Relaxed structures from a DFT study of the aqueous oxidation of the Si-H bond of Si(OSiH3)3-H (a cluster model of silicon's native oxide) by HO2⁻; 3 further explicit waters, multistep oxidation

They can include metastable forms and fragments. Learned potentials proposed many of the starting structures.

The reactants' complex (17 H, 8 O and 4 Si atoms, charge -1, singlet), relaxed in B3LYP-D4 in a continuum of water:
29
pbc="F F F"
Si -1.052 0.042 -2.605
O 0.344 0.352 -1.759
Si 1.77 -0.374 -1.396
O 2.304 0.221 0.012
Si 2.497 0.091 1.644
O 1.576 -1.983 -1.347
Si 0.922 -3.369 -0.742
H 2.748 -0.058 -2.441
O -1.279 1.606 0.874
O -0.303 2.416 0.144
O -3.571 1.967 -0.321
O -0.976 2.365 3.365
O -0.617 -0.948 1.113
H -1.647 1.344 -2.971
H -1.984 -0.734 -1.757
H -0.722 -0.736 -3.823
H 1.464 0.876 2.35
H 3.835 0.64 1.971
H 2.437 -1.33 2.056
H -0.555 -3.316 -0.844
H 1.328 -3.554 0.669
H 1.434 -4.493 -1.56
H 0.031 1.787 -0.524
H -2.681 1.846 0.151
H -4.027 2.656 0.182
H -1.081 2.071 2.403
H -0.126 1.992 3.64
H -1.241 -1.403 0.53
H -0.829 0.026 0.987

The products' complex (17 H, 8 O and 4 Si atoms, charge -1, singlet), relaxed in B3LYP-D4 in a continuum of water:
29
pbc="F F F"
Si 2.82 1.766 0.877
O 1.188 1.901 0.748
Si -0.137 1.134 0.148
O -1.297 1.278 1.301
Si -2.283 0.382 2.264
O -0.665 2.039 -1.118
Si -0.579 2.143 -2.756
H -1.499 -2.177 -2.108
O -1.814 -1.811 -1.268
O 0.162 -0.371 -0.255
O 2.111 -0.719 -2.045
O 0.821 -2.12 1.625
O -1.502 -3.553 0.922
H 3.209 0.367 1.176
H 3.267 2.651 1.979
H 3.472 2.192 -0.386
H -3.136 1.318 3.032
H -1.482 -0.441 3.204
H -3.141 -0.51 1.447
H 0.747 2.666 -3.169
H -1.637 3.074 -3.211
H -0.788 0.812 -3.376
H 0.71 -1.67 2.475
H 1.39 -0.606 -1.364
H 2.904 -0.925 -1.531
H -1.057 -1.247 -0.929
H 0.605 -1.425 0.935
H -0.686 -3.125 1.266
H -1.702 -3.024 0.118

An intermediate (17 H, 8 O and 4 Si atoms, charge -1, singlet), relaxed in B3LYP-D4 in a continuum of water:
29
pbc="F F F"
Si 1.392 -1.89 -2.062
O 0.234 -1.096 -1.22
Si 0.249 0.491 -0.45
O 0.061 -0.155 1.094
Si 0.149 -1.674 1.715
O 1.841 0.774 -0.852
Si 3.145 1.708 -0.537
H -0.859 0.954 -1.327
O -0.018 2.154 0.27
O 0.777 2.406 1.466
O -2.554 2.145 1.204
O -2.462 -1.807 -1.421
O -3.532 -0.386 0.753
H 0.822 -3.198 -2.479
H 2.611 -2.157 -1.256
H 1.799 -1.153 -3.288
H 0.099 -1.535 3.191
H -0.99 -2.518 1.281
H 1.419 -2.348 1.348
H 4.182 1.367 -1.544
H 3.694 1.426 0.813
H 2.842 3.156 -0.652
H -1.5 -1.611 -1.386
H -1.631 2.203 0.838
H -3.06 2.818 0.725
H -2.836 -1.302 -0.665
H 0.626 1.579 1.969
H -3.172 0.523 0.908
H -3.328 -0.874 1.565
